Relaxed surfaces of Ba2Ni5Ge4 (C2/m)

Miller indices refer to the conventional cell with roughly a = 12.5 Å, b = 4.0 Å, c = 9.6 Å, beta = 118.4°. A slab's termination, or an adsorbate's site, needn't be the most stable one. Unless it was free, the lattice is the bulk crystal's, which may come from another functional.

A (001) slab (4 Ba, 8 Ge and 10 Ni atoms), relaxed in r2SCAN:
22
Lattice="4.0185 0 0 -2.0092 6.2304 0 0 0 30.2013" pbc="T T F"
Ba 0 2.458 8.029
Ge 2.009 5.202 8.364
Ni 0 5.829 9.248
Ni 2.009 3.835 10.294
Ge 2.009 1.557 10.481
Ni 0 0.006 10.874
Ge 0 4.692 11.308
Ni 0 2.388 11.54
Ni 2.009 0.453 12.52
Ge 0 0.988 13.446
Ba 2.009 3.836 13.886
Ba 2.009 0.756 16.315
Ge 0 3.604 16.755
Ni 2.009 4.139 17.681
Ni 0 2.204 18.661
Ge 2.009 6.131 18.893
Ni 0 4.587 19.327
Ge 2.009 3.035 19.72
Ni 2.009 0.758 19.907
Ni 2.009 4.994 20.953
Ge 0 5.621 21.837
Ba 0 2.135 22.172
